Relaxed point defects in SrCa3Se4 (P-3m1)

Each is one defect in a periodic cell, named by the atoms that it adds and removes. Nearby atoms may have rearranged, and its site needn't be the most stable one. Unless it was free, the lattice is the bulk crystal's, which may come from another functional.

One Se vacancy (Ca21Se27Sr7, charge +2), loosely relaxed in r2SCAN+rVV10:
55
Lattice="8.3309 7.2147 0 -2.0827 10.8221 0 0 0 14.5114" pbc="T T T"
Sr 2.089 3.607 0.015
Sr 0.03 7.176 0.007
Sr 4.182 7.257 0.008
Sr 2.034 10.812 0.007
Sr 6.245 10.826 0.014
Sr 6.244 18.03 0.014
Sr 4.165 14.426 0.051
Se 0.001 2.403 1.942
Se -0.02 9.594 1.949
Se 4.155 9.647 1.949
Se 2.114 6.008 1.95
Se 6.248 6.032 1.953
Se 2.063 13.212 1.953
Se 6.269 13.214 1.953
Ca 2.08 3.603 3.677
Ca 0.031 7.181 3.695
Ca 8.329 7.217 3.678
Ca 4.179 7.256 3.694
Ca 2.037 10.808 3.694
Ca 6.253 10.819 3.678
Ca 4.166 14.427 3.667
Se 4.226 4.856 5.445
Se 4.093 12.048 5.445
Se 6.259 15.554 5.445
Se 0.004 4.755 5.545
Se 2.082 8.413 5.498
Se 6.292 8.445 5.544
Se -0.049 12.047 5.545
Ca 2.275 3.718 7.136
Ca 6.056 10.927 7.134
Ca 6.251 17.813 7.134
Ca 0.023 7.178 7.241
Ca 4.185 7.25 7.241
Ca 2.04 10.818 7.24
Ca 4.166 14.427 7.235
Se 2.079 5.962 9.024
Se 6.29 6.054 9.023
Se -0.041 9.648 9.024
Se 4.208 9.637 9.024
Se 2.029 13.241 9.025
Se 6.265 13.166 9.024
Ca 0.022 7.18 10.809
Ca 4.183 7.251 10.808
Ca 2.038 10.818 10.81
Ca 4.165 14.429 10.815
Ca 2.274 3.719 10.914
Ca 6.055 10.928 10.915
Ca 6.249 17.813 10.914
Se 0.003 4.754 12.486
Se 2.082 8.414 12.536
Se 6.292 8.445 12.488
Se -0.052 12.05 12.486
Se 4.232 4.858 12.591
Se 4.086 12.053 12.59
Se 6.256 15.549 12.592

One Se vacancy (Ca21Se27Sr7, charge +1, atomic moments summing to 0.2 μB), relaxed in r2SCAN+rVV10:
55
Lattice="8.3309 7.2147 0 -2.0827 10.8221 0 0 0 14.5114" pbc="T T T"
Sr 2.079 3.605 0.004
Sr 8.329 7.217 0.006
Sr 6.251 10.819 0.004
Sr 4.166 14.426 0.013
Se 0.001 2.404 1.945
Se 2.096 6.008 1.949
Se 6.247 6.02 1.949
Se -0.009 9.608 1.946
Se 4.162 9.63 1.948
Se 2.075 13.219 1.95
Se 6.259 13.22 1.95
Ca -0.001 0.003 3.691
Ca 2.079 3.603 3.692
Ca 0.014 7.203 3.701
Ca 4.169 7.231 3.701
Ca 2.066 10.813 3.701
Ca 6.253 10.818 3.692
Ca 4.166 14.427 3.691
Se 0 4.787 5.507
Se 4.179 4.822 5.471
Se 2.082 8.415 5.49
Se 6.265 8.426 5.506
Se -0.018 12.032 5.505
Se 4.146 12.027 5.472
Se 6.253 15.611 5.471
Ca 2.158 3.65 7.201
Ca 0.009 7.198 7.248
Ca 4.173 7.229 7.247
Ca 2.065 10.82 7.247
Ca 6.174 10.86 7.201
Ca 4.167 14.427 7.244
Ca 6.249 17.948 7.201
Se 2.076 5.983 9.026
Se 6.271 6.035 9.025
Se -0.023 9.636 9.026
Se 4.188 9.624 9.026
Se 2.054 13.238 9.026
Se 6.259 13.194 9.026
Ca 2.157 3.649 10.845
Ca 0.009 7.198 10.807
Ca 4.173 7.23 10.808
Ca 2.063 10.82 10.808
Ca 6.175 10.859 10.845
Ca 4.167 14.427 10.811
Ca 6.248 17.949 10.844
Se 0 4.783 12.525
Se 2.081 8.415 12.545
Se 6.268 8.427 12.527
Se -0.024 12.034 12.527
Se 4.18 4.821 12.564
Se 4.145 12.027 12.562
Se 6.252 15.611 12.566
Sr 0.015 7.197 14.507
Sr 4.17 7.233 14.507
Sr 2.063 10.815 14.507

One Sr vacancy (Ca21Se28Sr6, charge -2), relaxed in r2SCAN+rVV10:
55
Lattice="8.3309 7.2147 0 -2.0827 10.8221 0 0 0 14.5114" pbc="T T T"
Sr -0.049 7.304 -0.001
Sr 1.98 10.823 0
Se 2.086 6.012 1.914
Se 4.172 9.628 1.944
Se 2.093 13.222 1.946
Se 6.243 13.22 1.946
Se 0.003 2.475 2.014
Se 6.185 5.974 2.015
Se 0.065 9.58 2.014
Ca -2.08 10.819 3.488
Ca 2.072 3.612 3.686
Ca 0.014 7.22 3.687
Ca 4.168 7.2 3.688
Ca 2.078 10.807 3.693
Ca 6.267 10.821 3.695
Ca 4.161 14.44 3.695
Se 0.006 4.825 5.503
Se 4.151 4.802 5.502
Se 2.097 8.405 5.501
Se 6.258 8.41 5.473
Se -0.006 12.021 5.473
Se 4.166 12.022 5.486
Se 6.252 15.639 5.473
Ca 6.258 10.804 7.25
Ca 2.073 3.591 7.254
Ca -0.006 7.231 7.255
Ca 4.187 7.212 7.254
Ca -2.08 10.821 7.252
Ca 2.065 10.823 7.251
Ca 4.18 14.444 7.251
Se 0.001 2.395 9.031
Se 2.086 6.012 9.018
Se 6.258 6.015 9.031
Se -0.006 9.624 9.031
Se 4.156 9.63 9.003
Se 2.101 13.232 9.003
Se 6.247 13.209 9.003
Ca 2.091 3.595 10.81
Ca -0.014 7.214 10.809
Ca 4.173 7.227 10.81
Ca 2.084 10.834 10.816
Ca 6.24 10.814 10.818
Ca 4.18 14.423 10.817
Ca -2.08 10.822 11.017
Se 6.186 8.453 12.491
Se 0.069 12.061 12.49
Se 6.249 15.557 12.491
Se 0.01 4.816 12.559
Se 4.159 4.812 12.558
Se 2.082 8.406 12.56
Se 4.166 12.023 12.589
Sr 2.031 3.52 14.508
Sr 4.272 7.21 14.506
Sr 6.301 10.73 14.506
Sr 4.221 14.515 14.51

One Ca vacancy (Ca20Se28Sr7, charge -2), relaxed in r2SCAN+rVV10:
55
Lattice="8.3309 7.2147 0 -2.0827 10.8221 0 0 0 14.5114" pbc="T T T"
Sr 2.068 3.587 0.002
Sr -0.008 7.237 0.002
Sr 4.19 7.209 0.001
Se 2.084 6.012 1.935
Se 4.152 9.628 1.917
Se 2.101 13.233 1.917
Se 6.247 13.208 1.917
Se 0 2.384 1.964
Se 6.267 6.02 1.963
Se -0.016 9.63 1.963
Ca 2.1 3.596 3.711
Ca -0.017 7.206 3.712
Ca 4.168 7.232 3.711
Ca 2.084 10.836 3.716
Ca 6.236 10.812 3.716
Ca 4.18 14.421 3.716
Ca -2.08 10.821 3.986
Se 6.15 8.472 5.42
Se 0.103 12.081 5.418
Se 6.246 15.516 5.42
Se 0.014 4.8 5.474
Se 4.167 4.825 5.474
Se 2.068 8.406 5.475
Se 4.166 12.023 5.497
Ca 2.05 3.544 7.256
Ca 4.238 7.215 7.255
Ca -0.039 7.274 7.256
Ca 2.011 10.818 7.253
Ca 6.288 10.759 7.253
Ca 4.199 14.49 7.253
Se 2.083 6.011 9.012
Se 4.182 9.628 9.033
Se 2.083 13.209 9.034
Se 6.234 13.234 9.035
Se 0.003 2.518 9.088
Se 6.147 5.953 9.089
Se 0.099 9.562 9.088
Ca 8.329 7.213 10.522
Ca 2.069 3.614 10.792
Ca 0.013 7.222 10.791
Ca 4.165 7.198 10.792
Ca 2.08 10.802 10.797
Ca 6.266 10.829 10.796
Ca 4.149 14.439 10.798
Se 6.264 8.405 12.544
Se -0.017 12.014 12.544
Se 6.25 15.65 12.543
Se 0.002 4.827 12.591
Se 4.148 4.801 12.591
Se 2.097 8.406 12.59
Se 4.165 12.023 12.573
Sr -2.082 10.821 14.508
Sr 2.059 10.825 14.506
Sr 6.257 10.797 14.505
Sr 4.181 14.447 14.505

One Ca vacancy (Ca20Se28Sr7, charge -1, atomic moments summing to 0.6 μB), relaxed in r2SCAN+rVV10:
55
Lattice="8.3309 7.2147 0 -2.0827 10.8221 0 0 0 14.5114" pbc="T T T"
Sr -0.005 7.238 0.004
Sr 4.187 7.212 0.001
Se 2.084 6.01 1.935
Se 4.152 9.629 1.918
Se 2.093 13.233 1.921
Se 6.249 13.208 1.921
Se 0 2.385 1.966
Se 6.266 6.024 1.965
Se -0.017 9.633 1.965
Ca 2.098 3.602 3.703
Ca -0.007 7.206 3.701
Ca 4.168 7.234 3.701
Ca 2.089 10.828 3.703
Ca 6.234 10.808 3.706
Ca 4.174 14.422 3.699
Ca -2.082 10.822 3.961
Se 6.161 8.461 5.425
Se 0.113 12.076 5.422
Se 6.251 15.505 5.424
Se 0.01 4.8 5.474
Se 4.171 4.816 5.473
Se 2.075 8.406 5.477
Se 4.175 12.029 5.496
Ca 6.28 10.76 7.249
Ca 2.053 3.547 7.251
Ca 4.231 7.218 7.25
Ca -0.031 7.274 7.26
Ca 2.018 10.816 7.258
Ca 4.197 14.487 7.257
Se 2.074 6.005 9.013
Se 4.175 9.628 9.031
Se 2.078 13.219 9.035
Se 6.238 13.234 9.034
Se -0.001 2.529 9.084
Se 6.136 5.958 9.086
Se 0.088 9.573 9.083
Ca -2.083 10.82 10.547
Ca 2.075 3.612 10.809
Ca 0.015 7.226 10.802
Ca 4.16 7.206 10.805
Ca 2.081 10.8 10.806
Ca 6.256 10.828 10.807
Ca 4.152 14.433 10.806
Se 6.266 8.401 12.542
Se -0.017 12.01 12.542
Se 6.249 15.649 12.541
Se 0 4.827 12.586
Se 4.156 4.801 12.587
Se 2.097 8.406 12.59
Se 4.165 12.024 12.573
Sr 2.068 3.59 14.509
Sr -2.082 10.821 14.509
Sr 2.062 10.822 14.506
Sr 6.254 10.797 14.503
Sr 4.181 14.444 14.509

One interstitial Se atom (Ca21Se29Sr7, charge -2), relaxed in r2SCAN+rVV10:
57
Lattice="8.3309 7.2147 0 -2.0827 10.8221 0 0 0 14.5114" pbc="T T T"
Sr 4.17 7.214 0.01
Sr 1.995 10.871 0.044
Sr 2.095 3.518 0.052
Sr -2.003 10.885 0.063
Se 2.158 5.911 1.938
Se 6.292 6.133 1.94
Se -0.058 9.065 1.933
Se 4.013 9.601 1.937
Se 7.823 9.847 1.921
Se 0.024 12.041 1.893
Se 6.257 13.198 1.924
Se 2.585 13.517 1.926
Ca 0.101 0.091 3.587
Ca 2.127 3.487 3.602
Ca 1.958 10.862 3.606
Ca 0.034 7.016 3.714
Ca 4.168 7.215 3.683
Ca 6.054 10.881 3.709
Ca 4.334 14.562 3.713
Se -0.006 4.735 5.513
Se 4.174 4.817 5.48
Se 2.087 8.406 5.48
Se 6.237 8.413 5.48
Se 4.107 12.064 5.519
Se 6.318 15.661 5.522
Se 0.002 12.026 5.586
Ca 2.095 3.612 7.233
Ca 0.014 7.201 7.233
Ca 4.167 7.214 7.227
Ca 8.323 7.224 7.231
Ca 2.082 10.809 7.233
Ca 6.232 10.815 7.23
Ca 4.172 14.446 7.233
Se -0.011 2.414 9.012
Se 2.093 6.012 9.017
Se 6.247 6.02 9.016
Se 0.001 9.606 9.012
Se 4.162 9.613 9.017
Se 2.097 13.236 9.012
Se 6.25 13.226 9.016
Ca 0.001 0.014 10.787
Ca 2.092 3.604 10.787
Ca 0.018 7.202 10.788
Ca 4.167 7.215 10.801
Ca 2.073 10.818 10.783
Ca 6.229 10.815 10.788
Ca 4.171 14.453 10.788
Se -0.001 12.028 12.442
Se -0.012 4.735 12.497
Se 4.162 4.819 12.536
Se 2.094 8.419 12.538
Se 6.242 8.407 12.534
Se 4.103 12.072 12.489
Se 6.328 15.667 12.49
Sr 0.04 7.049 14.457
Sr 6.075 10.872 14.455
Sr 4.308 14.555 14.452

One interstitial Sr atom (Ca21Se28Sr8, charge +1, atomic moments summing to 0.3 μB), loosely relaxed in r2SCAN+rVV10:
57
Lattice="8.3309 7.2147 0 -2.0827 10.8221 0 0 0 14.5114" pbc="T T T"
Sr 2.11 3.572 0.006
Sr 2.069 10.809 0.018
Sr 4.149 14.369 0.009
Se 0.008 2.351 1.885
Se 2.089 6.025 1.918
Se 6.232 5.982 1.892
Se -0.041 9.571 1.922
Se 4.184 9.605 1.894
Se 6.284 13.17 1.916
Se 2.08 13.205 2.222
Ca 1.862 3.721 3.6
Ca 8.248 7.174 3.644
Ca 4.198 7.268 3.637
Ca 2.066 10.543 3.632
Ca 6.311 10.722 3.642
Ca 4.401 14.504 3.608
Ca -0.002 7.189 3.683
Se -0.047 4.811 5.474
Se 4.189 5.078 5.454
Se 2.079 8.306 5.472
Se 6.241 8.383 5.478
Se 4.444 11.847 5.451
Se -0.289 11.873 5.459
Se 6.301 15.63 5.473
Sr 2.08 13.189 5.62
Ca -0.005 7.186 7.261
Ca 8.259 7.19 7.298
Ca 4.2 7.251 7.299
Ca 2.062 10.481 7.336
Ca 6.288 10.729 7.295
Ca 1.814 3.747 7.37
Ca 4.444 14.54 7.36
Se 2.084 13.201 8.758
Se -0.006 2.362 9.085
Se 2.083 6.03 9.059
Se 6.24 5.995 9.077
Se -0.043 9.566 9.055
Se 4.181 9.592 9.074
Se 6.285 13.173 9.059
Ca 2.094 3.578 10.815
Ca -0.004 7.185 10.831
Ca 4.161 7.193 10.831
Ca 2.069 10.793 10.802
Ca 6.255 10.792 10.832
Ca 4.163 14.382 10.813
Ca 6.248 17.993 10.832
Se 4.17 4.752 12.548
Se 6.249 8.383 12.55
Se 4.138 11.995 12.549
Se 0.03 4.764 12.558
Se 2.078 8.418 12.559
Se 0.02 12.006 12.55
Se 6.22 15.58 12.56
Sr -0.001 7.18 14.483
Sr 4.162 7.191 14.475
Sr 6.26 10.789 14.474
Sr 6.249 17.994 14.474

One interstitial Ca atom (Ca22Se28Sr7, charge +1, atomic moments summing to 0.3 μB), loosely relaxed in r2SCAN+rVV10:
57
Lattice="8.3309 7.2147 0 -2.0827 10.8221 0 0 0 14.5114" pbc="T T T"
Sr 2.112 3.569 0.009
Sr 2.074 10.807 0.017
Sr 4.148 14.371 0.011
Se -0.004 2.357 1.898
Se 2.092 6.019 1.925
Se 6.24 5.989 1.905
Se -0.035 9.578 1.927
Se 4.182 9.593 1.907
Se 6.279 13.171 1.921
Se 2.081 13.203 2.22
Ca 1.876 3.704 3.617
Ca 2.071 10.565 3.648
Ca 4.382 14.499 3.621
Ca -0.002 7.19 3.682
Ca 4.196 7.242 3.655
Ca 8.275 7.187 3.658
Ca 6.282 10.737 3.659
Se -0.061 4.811 5.474
Se 4.182 4.979 5.466
Se 2.084 8.298 5.473
Se 6.244 8.377 5.48
Se -0.207 11.917 5.469
Se 4.36 11.888 5.464
Se 6.304 15.642 5.475
Ca 2.083 13.188 5.617
Ca -0.005 7.188 7.263
Ca 4.199 7.23 7.29
Ca 8.281 7.199 7.289
Ca 2.07 10.505 7.32
Ca 6.268 10.741 7.284
Ca 4.425 14.532 7.347
Ca 1.832 3.733 7.35
Se 2.084 13.2 8.725
Se -0.038 9.573 9.049
Se -0.013 2.366 9.073
Se 2.086 6.026 9.052
Se 6.245 6 9.066
Se 4.181 9.584 9.065
Se 6.282 13.173 9.054
Ca 2.091 3.579 10.807
Ca -0.003 7.186 10.828
Ca 4.162 7.191 10.833
Ca 2.073 10.79 10.798
Ca 6.253 10.79 10.832
Ca 4.166 14.385 10.805
Ca 6.248 17.994 10.831
Se 4.17 4.748 12.543
Se 0.023 12.007 12.546
Se 4.136 11.999 12.543
Se 0.029 4.765 12.558
Se 2.078 8.415 12.559
Se 6.251 8.383 12.552
Se 6.22 15.58 12.559
Sr -0.001 7.183 14.487
Sr 4.161 7.189 14.473
Sr 6.251 10.791 14.474
Sr 6.253 17.994 14.475

Se in place of one Sr atom (Ca21Se29Sr6, charge +2), relaxed in r2SCAN+rVV10:
56
Lattice="8.3309 7.2147 0 -2.0827 10.8221 0 0 0 14.5114" pbc="T T T"
Sr 2.076 3.626 0
Sr 0.023 7.217 0.003
Sr 4.155 7.198 0
Se -0.007 2.193 1.732
Se 6.438 6.112 1.736
Se -0.167 9.735 1.743
Se 4.118 9.616 1.949
Se 6.276 13.186 1.949
Se 2.112 13.271 1.95
Se 2.084 6.008 1.967
Ca 2.139 3.606 3.719
Ca -0.025 7.172 3.717
Ca 4.145 7.261 3.717
Ca -2.079 10.822 3.716
Ca 6.203 10.795 3.715
Ca 2.087 10.88 3.716
Ca 4.216 14.403 3.716
Se 0.001 4.779 5.442
Se 4.195 4.827 5.443
Se 2.054 8.438 5.442
Se 6.25 8.414 5.461
Se -0.003 12.029 5.462
Se 4.167 12.025 5.487
Se 6.254 15.636 5.462
Ca 2.089 3.605 7.247
Ca -0.006 7.215 7.248
Ca 4.169 7.222 7.246
Ca 0.001 0.002 7.25
Ca 2.082 10.818 7.257
Ca 6.257 10.825 7.258
Ca 4.161 14.435 7.257
Se -0.002 2.402 9.042
Se 2.084 6.015 9.018
Se 6.255 6.012 9.041
Se -0.001 9.629 9.043
Se 4.197 9.603 9.062
Se 2.055 13.212 9.062
Se 6.248 13.262 9.063
Ca 2.034 3.641 10.785
Ca 0.048 7.246 10.788
Ca 4.165 7.16 10.787
Ca 8.328 7.218 10.788
Ca 2.107 10.776 10.786
Ca 6.277 10.868 10.785
Ca 4.111 14.435 10.784
Se 4.168 12.032 12.533
Se 4.138 4.768 12.554
Se -0.025 4.854 12.555
Se 2.133 8.423 12.555
Se 6.416 8.308 12.759
Se -0.19 11.927 12.773
Se 6.26 15.845 12.771
Se -2.077 10.825 14.503
Sr 2.099 10.843 14.503
Sr 6.227 10.824 14.503
Sr 4.176 14.414 14.504

Se in place of one Sr atom (Ca21Se29Sr6, charge -2), relaxed in r2SCAN+rVV10:
56
Lattice="8.3309 7.2147 0 -2.0827 10.8221 0 0 0 14.5114" pbc="T T T"
Se -0.023 1.288 0.526
Se 2.117 5.981 1.896
Se 4.168 9.603 1.926
Se 2.084 13.166 1.94
Se 6.227 13.198 1.944
Se 0.113 9.483 2.04
Se 6.125 5.884 2.054
Se 0.008 2.743 2.391
Ca 6.25 18.001 3.394
Ca 0.032 7.145 3.682
Ca 4.164 7.198 3.683
Ca 2.054 10.763 3.695
Ca 4.179 14.407 3.711
Ca 2.301 3.669 3.76
Ca 6.049 10.866 3.767
Se 6.265 15.611 5.448
Se 0.008 4.764 5.458
Se 4.208 4.817 5.547
Se 2.095 8.372 5.497
Se 6.24 8.399 5.459
Se 0.002 12.003 5.452
Se 4.112 12.024 5.524
Ca -0.007 7.2 7.234
Ca 2.04 10.796 7.246
Ca 6.266 10.775 7.25
Ca 6.248 18.014 7.209
Ca 2.077 3.558 7.251
Ca 4.191 7.211 7.252
Ca 4.198 14.436 7.264
Se 0.004 2.376 8.997
Se 2.068 5.987 8.984
Se 6.264 5.991 9.012
Se -0.014 9.589 9
Se 4.156 9.611 8.963
Se 2.112 13.215 8.977
Se 6.251 13.193 8.987
Ca 2.099 3.584 10.775
Ca -0.021 7.2 10.799
Ca 4.135 7.181 10.76
Ca 2.12 10.789 10.769
Ca 6.234 10.807 10.786
Ca 4.174 14.402 10.817
Ca 6.249 18.019 10.965
Se 6.121 8.432 12.346
Se 0.132 12.039 12.349
Se 0.009 4.793 12.531
Se 4.155 4.785 12.547
Se 2.084 8.372 12.545
Se 6.246 15.555 12.494
Se 4.166 11.99 12.575
Sr 2.014 3.471 14.483
Sr 4.33 7.193 14.478
Sr -0.038 7.253 14.493
Sr 6.303 10.698 14.479
Sr 1.924 10.796 14.471
Sr 4.21 14.469 14.495

Se in place of one Sr atom (Ca21Se29Sr6, charge -4), loosely relaxed in r2SCAN+rVV10:
56
Lattice="8.3309 7.2147 0 -2.0827 10.8221 0 0 0 14.5114" pbc="T T T"
Sr 1.92 3.313 0.006
Sr -0.079 7.191 0.028
Sr 6.474 10.436 0.015
Se 2.117 5.986 1.914
Se 4.165 9.62 1.928
Se 6.052 5.878 2.02
Se 2.058 13.151 1.98
Se 6.175 13.21 1.959
Se 0.203 9.372 2.131
Se -0.011 2.985 2.376
Ca 0.031 0.173 2.779
Ca -0.006 7.088 3.738
Ca 4.16 7.226 3.686
Ca 2.077 10.77 3.722
Ca 4.17 14.437 3.724
Ca 2.196 3.681 3.783
Ca 6.118 10.885 3.791
Se 4.186 4.832 5.536
Se 2.092 8.375 5.52
Se 6.246 8.421 5.464
Se -0.001 12.019 5.466
Se 4.117 12.041 5.532
Se 6.25 15.609 5.482
Se 0.009 4.837 5.62
Ca 4.221 7.216 7.233
Ca 2.023 10.812 7.239
Ca 2.069 3.554 7.257
Ca -0.035 7.265 7.268
Ca 6.285 10.786 7.261
Ca 4.199 14.468 7.261
Ca 6.24 18.023 7.252
Se 4.183 9.612 8.923
Se 2.128 13.228 8.92
Se 0.005 2.396 9.047
Se 2.054 6.031 8.966
Se 6.233 5.99 9.025
Se 0.007 9.618 9.04
Se 6.228 13.204 9.009
Ca 2.111 3.691 10.722
Ca 4.098 7.151 10.724
Ca 2.238 10.745 10.734
Ca -0.053 7.215 10.794
Ca 6.231 10.839 10.8
Ca 4.125 14.381 10.818
Ca 0.097 0.134 11.675
Se 0.504 12.259 12.172
Se 5.891 8.492 12.311
Se 0.021 4.765 12.532
Se 1.994 8.369 12.549
Se 6.209 15.417 12.494
Se 4.149 4.827 12.554
Se 4.214 11.95 12.622
Se 0.291 0.715 14.487
Sr 4.218 7.188 14.481
Sr 1.728 10.805 14.474
Sr 4.152 14.403 14.507

Se in place of one Sr atom (Ca21Se29Sr6, charge -1, atomic moments summing to 0.6 μB), loosely relaxed in r2SCAN+rVV10:
56
Lattice="8.3309 7.2147 0 -2.0827 10.8221 0 0 0 14.5114" pbc="T T T"
Se -0.055 1.292 0.079
Se 2.084 5.986 1.912
Se 4.187 9.613 1.928
Se 2.076 13.198 1.929
Se 6.168 5.94 2.04
Se 0.075 9.557 2.029
Se 6.251 13.201 1.952
Se 0.006 2.44 2.22
Ca 6.248 17.895 3.574
Ca 2.212 3.632 3.738
Ca 0.031 7.18 3.689
Ca 4.168 7.193 3.697
Ca 2.067 10.781 3.702
Ca 6.135 10.837 3.748
Ca 4.158 14.408 3.703
Se 0.01 4.757 5.449
Se 4.179 4.79 5.524
Se 2.097 8.379 5.501
Se 6.254 8.388 5.473
Se -0.004 11.996 5.47
Se 4.139 12.007 5.506
Se 6.254 15.587 5.485
Ca 0.001 7.189 7.241
Ca 6.249 18.012 7.246
Ca 2.075 3.553 7.255
Ca 4.187 7.198 7.251
Ca 2.06 10.792 7.252
Ca 6.265 10.773 7.251
Ca 4.175 14.414 7.266
Se 0.001 2.374 9.025
Se 2.078 5.988 8.997
Se 6.252 5.989 9.026
Se 0.001 9.594 9.016
Se 4.172 9.597 9.01
Se 2.092 13.198 9.016
Se 6.253 13.192 8.988
Ca 2.08 3.607 10.779
Ca -0.017 7.208 10.797
Ca 4.138 7.167 10.776
Ca 2.119 10.771 10.789
Ca 6.253 10.84 10.787
Ca 4.177 14.399 10.81
Ca 6.253 17.976 10.908
Se 6.194 8.437 12.436
Se 0.068 12.038 12.441
Se 0.008 4.833 12.532
Se 4.162 4.795 12.55
Se 6.243 15.561 12.482
Se 2.106 8.385 12.556
Se 4.145 12.007 12.573
Sr 2.042 3.578 14.474
Sr 4.286 7.196 14.509
Sr -0.047 7.315 14.498
Sr 1.981 10.801 14.507
Sr 6.266 10.824 14.475
Sr 4.219 14.509 14.506

Se in place of one Sr atom (Ca21Se29Sr6, charge -3, atomic moments summing to 0.6 μB), relaxed in r2SCAN+rVV10:
56
Lattice="8.3309 7.2147 0 -2.0827 10.8221 0 0 0 14.5114" pbc="T T T"
Sr -0.082 7.248 0.021
Sr 6.46 10.498 0.009
Se 2.094 5.978 1.921
Se 4.154 9.62 1.917
Se 6.216 13.18 1.95
Se 6.138 5.937 2.003
Se 2.083 13.189 1.979
Se 0.159 9.405 2.155
Se -0.018 2.711 2.338
Ca -2.046 10.84 3.309
Ca 0.012 7.1 3.736
Ca 4.165 7.212 3.674
Ca 2.099 10.771 3.708
Ca 4.167 14.437 3.697
Ca 2.162 3.649 3.759
Ca 6.138 10.853 3.763
Se 4.177 4.813 5.524
Se 2.101 8.377 5.521
Se 6.247 8.398 5.475
Se -0.003 12.002 5.472
Se 4.133 12.035 5.521
Se 6.246 15.632 5.465
Se -0.001 4.81 5.575
Ca 4.203 7.202 7.24
Ca 2.039 10.807 7.244
Ca 2.069 3.562 7.253
Ca -0.027 7.244 7.258
Ca 6.264 10.789 7.258
Ca 4.187 14.454 7.259
Ca 6.241 18.027 7.253
Se 4.169 9.605 8.945
Se 2.113 13.23 8.95
Se -0.013 2.393 9.034
Se 2.054 6.027 8.974
Se 6.253 6.002 9.042
Se -0.016 9.613 9.03
Se 6.233 13.205 9.001
Ca 2.089 3.685 10.733
Ca -0.051 7.219 10.809
Ca 4.096 7.178 10.752
Ca 2.2 10.762 10.752
Ca 6.21 10.835 10.812
Ca 4.144 14.381 10.825
Ca -0.002 0.047 11.183
Se 0.283 12.161 12.159
Se 5.986 8.455 12.348
Se 0 4.798 12.535
Se 4.148 4.808 12.549
Se 6.214 15.506 12.492
Se 2.014 8.392 12.56
Se 4.171 11.968 12.623
Se 0.525 0.907 14.506
Sr 2.001 3.461 14.505
Sr 4.217 7.202 14.485
Sr 1.691 10.854 14.492
Sr 4.189 14.434 14.51

Se in place of one Ca atom (Ca20Se29Sr7, charge -2), relaxed in r2SCAN+rVV10:
56
Lattice="8.3309 7.2147 0 -2.0827 10.8221 0 0 0 14.5114" pbc="T T T"
Sr -0.017 7.235 0.008
Sr 4.205 7.229 0.008
Sr 6.296 10.789 0.003
Sr 2.047 10.851 0.031
Sr 4.189 14.459 0.003
Se 0.04 2.395 1.939
Se 2.113 6.014 1.911
Se 6.286 6.034 1.937
Se 4.167 9.652 1.902
Se 6.262 13.225 1.888
Se 2.116 13.255 1.917
Se 0 9.639 1.954
Ca 2.125 3.602 3.705
Ca 0.06 7.201 3.675
Ca 4.187 7.252 3.688
Ca 2.115 10.852 3.72
Ca 6.266 10.884 3.673
Ca 4.2 14.43 3.701
Ca -2.048 10.836 3.925
Se 6.158 8.566 5.278
Se 6.329 15.474 5.284
Se 0.116 12.085 5.422
Se 0.055 4.817 5.463
Se 4.189 4.844 5.466
Se 2.115 8.427 5.468
Se 4.198 12.053 5.495
Ca 2.088 3.567 7.248
Ca 4.314 7.236 7.25
Ca -0.009 7.304 7.227
Ca 2.052 10.837 7.248
Ca 6.329 10.766 7.223
Ca 4.254 14.568 7.246
Se 7.078 6.519 7.77
Se 2.078 6.05 9.002
Se 4.229 9.649 9.036
Se 2.109 13.2 9.032
Se 6.252 13.255 9.02
Se 0.052 2.586 9.101
Se 0.169 9.556 9.103
Se 5.827 5.771 9.613
Ca 8.315 7.209 10.442
Ca 2.114 3.656 10.785
Ca 0.002 7.223 10.789
Ca 2.058 10.837 10.807
Ca 6.321 10.819 10.798
Ca 3.967 7.397 10.884
Ca 4.213 14.174 10.896
Se 6.261 8.422 12.535
Se -0.007 12.042 12.531
Se 6.252 15.631 12.536
Se 0.025 4.839 12.589
Se 4.187 4.828 12.565
Se 2.03 8.461 12.65
Se 4.179 11.935 12.627
Sr 2.097 3.607 14.497
Sr -2.066 10.826 14.47

Se in place of one Ca atom (Ca20Se29Sr7, charge -4), relaxed in r2SCAN+rVV10:
56
Lattice="8.3309 7.2147 0 -2.0827 10.8221 0 0 0 14.5114" pbc="T T T"
Sr 2.069 3.548 0.016
Sr -0.02 7.267 0.012
Sr 6.287 10.79 0.005
Sr 4.207 14.457 0.014
Se 4.177 9.607 1.812
Se 2.037 5.981 1.89
Se 6.255 6 1.947
Se 2.131 13.209 1.873
Se 6.241 13.213 1.918
Se 0.01 2.367 1.986
Se -0.003 9.617 1.967
Ca 4.062 7.107 3.609
Ca 2.241 10.719 3.643
Ca 2.145 3.6 3.687
Ca -0.042 7.199 3.708
Ca 6.234 10.859 3.683
Ca 4.157 14.403 3.724
Ca -0.021 0.121 4.482
Se 5.746 8.561 5.149
Se 0.472 12.108 5.185
Se 0.041 4.729 5.448
Se 6.236 15.408 5.432
Se 4.17 4.799 5.459
Se 2.007 8.333 5.461
Se 4.234 11.988 5.509
Se -0.065 0.882 7.21
Ca 4.253 7.159 7.223
Ca 2.051 10.752 7.219
Ca 1.809 3.126 7.285
Ca -0.034 7.159 7.271
Ca 6.48 10.421 7.27
Ca 4.154 14.411 7.253
Se 2.128 6.021 9.014
Se 4.211 9.602 9.04
Se 2.053 13.135 9.049
Se 6.026 5.833 9.131
Se 0.197 9.442 9.104
Se 6.18 13.25 9.052
Se 0.004 3.071 9.527
Ca -0.013 0.209 9.931
Ca 0.005 7.143 10.807
Ca 4.164 7.215 10.79
Ca 2.051 10.77 10.805
Ca 4.175 14.424 10.831
Ca 2.227 3.718 10.879
Ca 6.123 10.923 10.9
Se 6.25 8.426 12.546
Se -0.011 12.025 12.535
Se 4.202 4.826 12.646
Se 2.092 8.385 12.592
Se 4.105 12.038 12.624
Se 6.255 15.625 12.559
Se 0.02 4.851 12.715
Sr 4.206 7.212 14.496
Sr 2.018 10.809 14.496
Sr 6.246 18.027 14.498
